Relaxed crystal structures

InGa3O6 (Cm), relaxed in HSE06:
{"group": "Cm", "cell": {"a": 11.547, "b": 3.18, "c": 6.801, "beta": 109.54}, "sites": [["In", "2a", 0, 0, 0], ["Ga", "2a", 0.2504, 0, 0.6549], ["Ga", "2a", 0.4953, 0, 0.5249], ["Ga", "2a", 0.7875, 0, 0.2507], ["O", "2a", 0.363, 0, 0.9115], ["O", "2a", 0.3076, 0, 0.4167], ["O", "2a", 0.6675, 0, 0.5811], ["O", "2a", 0.6325, 0, 0.0794], ["O", "2a", 0.9551, 0, 0.2898], ["O", "2a", 0.9964, 0, 0.6842]]}

AgIn(CO3)2 (R-3), relaxed in HSE06:
{"group": "R-3", "cell": {"a": 4.917, "c": 17.248}, "sites": [["Ag", "3a", 0, 0, 0], ["In", "3b", 0, 0, 0.5], ["C", "6c", 0, 0, 0.2375], ["O", "18f", 0.2469, 0.9752, 0.2385]]}

CuIn(CO3)2 (R-3), relaxed in HSE06:
{"group": "R-3", "cell": {"a": 4.819, "c": 16.033}, "sites": [["Cu", "3a", 0, 0, 0], ["In", "3b", 0, 0, 0.5], ["C", "6c", 0, 0, 0.2441], ["O", "18f", 0.2615, 0.9921, 0.2447]]}

Ag3In2(PO4)3 (Ia-3d), relaxed in HSE06:
{"group": "Ia-3d", "cell": {"a": 12.445}, "sites": [["Ag", "24c", 0.125, 0, 0.25], ["In", "16a", 0, 0, 0], ["P", "24d", 0.375, 0, 0.25], ["O", "96h", 0.9501, 0.0428, 0.1608]]}

AgInGe2O6 (C2/c), relaxed in HSE06:
{"group": "C2/c", "cell": {"a": 10.342, "b": 9.359, "c": 5.654, "beta": 107.73}, "sites": [["Ag", "4e", 0, 0.3, 0.25], ["In", "4e", 0, 0.8972, 0.25], ["Ge", "8f", 0.2909, 0.0885, 0.2402], ["O", "8f", 0.1135, 0.0743, 0.1375], ["O", "8f", 0.3556, 0.2573, 0.3159], ["O", "8f", 0.3571, 0.0141, 0.0144]]}

In4Al2Si3O11 (P21212), relaxed in HSE06:
{"group": "P2_12_12", "cell": {"a": 10.199, "b": 10.016, "c": 6.612}, "sites": [["In", "4c", 0.1163, 0.3596, 0.1068], ["In", "4c", 0.1485, 0.6414, 0.7655], ["Si", "2a", 0, 0, 0.0108], ["Si", "4c", 0.8554, 0.1259, 0.3839], ["Al", "4c", 0.1226, 0.1447, 0.6267], ["O", "4c", 0.2368, 0.2711, 0.6397], ["O", "4c", 0.9801, 0.1949, 0.4957], ["O", "4c", 0.1923, 0.007, 0.5034], ["O", "4c", 0.0773, 0.1084, 0.8761], ["O", "4c", 0.8963, 0.0807, 0.1534], ["O", "2b", 0, 0.5, 0.8548]]}

Ag3In2(PO4)3 (R-3c), relaxed in HSE06:
{"group": "R-3c", "cell": {"a": 9.06, "c": 23.561}, "sites": [["Ag", "18e", 0.6352, 0, 0.25], ["In", "12c", 0, 0, 0.1538], ["P", "18e", 0.291, 0, 0.25], ["O", "36f", 0.0539, 0.2222, 0.1993], ["O", "36f", 0.2009, 0.1785, 0.0978]]}

Ag3In2(AsO4)3 (R-3c), relaxed in HSE06:
{"group": "R-3c", "cell": {"a": 9.226, "c": 24.977}, "sites": [["Ag", "18e", 0.6254, 0, 0.25], ["In", "12c", 0, 0, 0.155], ["As", "18e", 0.2839, 0, 0.25], ["O", "36f", 0.076, 0.222, 0.1992], ["O", "36f", 0.1966, 0.1691, 0.1007]]}

TlIn(BO3)2 (R-3), relaxed in r2SCAN:
{"group": "R-3", "cell": {"a": 4.909, "c": 15.815}, "sites": [["Tl", "3a", 0, 0, 0], ["In", "3b", 0, 0, 0.5], ["B", "6c", 0, 0, 0.2479], ["O", "18f", 0.274, 0.9877, 0.248]]}

TlIn(BO3)2 (R32), relaxed in r2SCAN:
{"group": "R32", "cell": {"a": 4.905, "c": 31.685}, "sites": [["Tl", "6c", 0, 0, 0.3768], ["In", "6c", 0, 0, 0.1267], ["B", "3a", 0, 0, 0], ["B", "3b", 0, 0, 0.5], ["B", "6c", 0, 0, 0.2475], ["O", "9d", 0.7199, 0, 0], ["O", "9e", 0.7187, 0, 0.5], ["O", "18f", 0.2876, 0.0148, 0.2475]]}

TlIn(BO3)2 (R32), relaxed in HSE06:
{"group": "R32", "cell": {"a": 4.887, "c": 31.771}, "sites": [["Tl", "6c", 0, 0, 0.3766], ["In", "6c", 0, 0, 0.1266], ["B", "3a", 0, 0, 0], ["B", "3b", 0, 0, 0.5], ["B", "6c", 0, 0, 0.2476], ["O", "9d", 0.7194, 0, 0], ["O", "9e", 0.7184, 0, 0.5], ["O", "18f", 0.2869, 0.0121, 0.2477]]}

Y3InO5S (R3m), relaxed in HSE06:
{"group": "R3m", "cell": {"a": 3.719, "c": 38.24}, "sites": [["In", "3a", 0, 0, 0], ["O", "3a", 0, 0, 0.3437], ["O", "3a", 0, 0, 0.0567], ["Y", "3a", 0, 0, 0.4075], ["S", "3a", 0, 0, 0.7877], ["Y", "3a", 0, 0, 0.1731], ["O", "3a", 0, 0, 0.5197], ["O", "3a", 0, 0, 0.231], ["Y", "3a", 0, 0, 0.582], ["O", "3a", 0, 0, 0.9473]]}
